Relaxed structures: I4/mmm KrF2(101) on Pm-3m CsCl(110)

8 cells of KrF2(101) on 5 of CsCl(110), with [13-1] along [1-11]; the film is strained by +1.5% and −4.7% in the plane and +3.7% along its normal. The learned potential PET-MAD placed the film on the substrate, for up to three pairs of terminations. DFT then relaxed up to 6 Å on each side of the interface, with the rest of the substrate held and the rest of the film rigid, and the same atoms of each slab alone.

The strained slab of I4/mmm KrF2(101) alone (96 F and 48 Kr atoms), relaxed in r2SCAN+rVV10:
144
Lattice="4.0925 5.7877 0 -12.2774 11.5753 0 0 0 34.56" pbc="T T F"
F -2.099 2.18 7.371
F 1.478 3.623 7.37
F -5.168 5.073 7.372
F -1.591 6.517 7.37
F -8.238 7.968 7.371
F -4.66 9.411 7.37
F -11.307 10.861 7.371
F -7.73 12.304 7.37
Kr -1.105 5.022 8.43
Kr 2.482 6.474 8.431
Kr -4.175 7.916 8.431
Kr -0.586 9.367 8.432
Kr -7.244 10.81 8.43
Kr -3.657 12.262 8.432
Kr -10.314 13.704 8.43
Kr -6.725 15.155 8.431
F -0.599 3.517 9.485
F 2.984 4.968 9.487
F -3.669 6.411 9.485
F -0.085 7.861 9.487
F -6.738 9.305 9.486
F -3.155 10.756 9.487
F -9.808 12.199 9.485
F -6.223 13.649 9.487
F 0.11 1.446 10.934
F -2.959 4.34 10.934
F 0.622 5.787 10.935
F -6.028 7.234 10.934
F -2.447 8.681 10.935
F -9.098 10.127 10.934
F -5.516 11.575 10.935
F -8.586 14.469 10.935
Kr -2.452 2.856 12.006
Kr 1.128 4.303 12.007
Kr -5.521 5.75 12.006
Kr -1.941 7.197 12.007
Kr -8.591 8.643 12.006
Kr -5.01 10.09 12.007
Kr -11.66 11.537 12.006
Kr -8.08 12.984 12.007
F 1.637 2.825 13.079
F -1.432 5.719 13.079
F 2.149 7.166 13.079
F -4.502 8.613 13.079
F -0.921 10.06 13.079
F -7.571 11.507 13.079
F -3.99 12.954 13.079
F -7.059 15.848 13.079
F -0.7 3.371 14.417
F 2.881 4.818 14.417
F -3.77 6.265 14.417
F -0.189 7.712 14.417
F -6.839 9.159 14.417
F -3.258 10.606 14.417
F -9.908 12.053 14.417
F -6.327 13.5 14.417
Kr -0.144 1.93 15.518
Kr -3.214 4.823 15.518
Kr 0.367 6.27 15.518
Kr -6.283 7.717 15.518
Kr -2.702 9.164 15.518
Kr -9.352 10.611 15.518
Kr -5.771 12.058 15.518
Kr -8.841 14.952 15.518
F -2.653 3.384 16.616
F 0.928 4.831 16.616
F -5.722 6.278 16.616
F -2.141 7.725 16.616
F -8.792 9.172 16.616
F -5.211 10.619 16.616
F -11.861 12.066 16.616
F -8.28 13.512 16.616
F 1.66 2.483 17.955
F -1.409 5.377 17.955
F 2.171 6.824 17.955
F -4.479 8.271 17.955
F -0.898 9.718 17.955
F -7.548 11.164 17.955
F -3.967 12.611 17.955
F -7.037 15.505 17.955
Kr -0.853 3.935 19.056
Kr 2.728 5.382 19.056
Kr -3.923 6.829 19.056
Kr -0.342 8.276 19.056
Kr -6.992 9.723 19.056
Kr -3.411 11.17 19.056
Kr -10.062 12.617 19.056
Kr -6.48 14.064 19.056
F -0.293 2.496 20.154
F -3.362 5.39 20.154
F 0.219 6.837 20.154
F -6.431 8.284 20.154
F -2.85 9.73 20.154
F -9.501 11.177 20.154
F -5.92 12.624 20.154
F -8.989 15.518 20.154
F -2.63 3.042 21.493
F 0.951 4.489 21.493
F -5.699 5.935 21.493
F -2.118 7.382 21.493
F -8.769 8.829 21.493
F -5.188 10.276 21.493
F -11.838 11.723 21.493
F -8.257 13.17 21.493
Kr 1.429 3.071 22.666
Kr -1.64 5.965 22.666
Kr 1.94 7.412 22.666
Kr -4.71 8.859 22.666
Kr -1.129 10.306 22.666
Kr -7.779 11.753 22.666
Kr -4.198 13.2 22.666
Kr -7.268 16.094 22.666
F -1.155 4.536 23.823
F 2.426 5.982 23.823
F -4.224 7.429 23.823
F -0.643 8.876 23.823
F -7.294 10.323 23.823
F -3.713 11.77 23.823
F -10.363 13.217 23.823
F -6.782 14.664 23.823
F -0.484 2.478 25.415
F -3.554 5.372 25.415
F 0.027 6.819 25.415
F -6.623 8.266 25.415
F -3.042 9.713 25.415
F -9.692 11.16 25.415
F -6.111 12.607 25.415
F -9.181 15.501 25.415
Kr -0.014 1.019 26.548
Kr -3.084 3.913 26.548
Kr 0.497 5.36 26.548
Kr -6.153 6.807 26.548
Kr -2.572 8.254 26.548
Kr -9.223 9.7 26.548
Kr -5.642 11.147 26.548
Kr -8.711 14.041 26.548
F -2.609 2.469 27.686
F 0.972 3.916 27.686
F -5.678 5.363 27.686
F -2.098 6.81 27.686
F -8.748 8.257 27.686
F -5.167 9.704 27.686
F -11.817 11.151 27.686
F -8.236 12.598 27.686
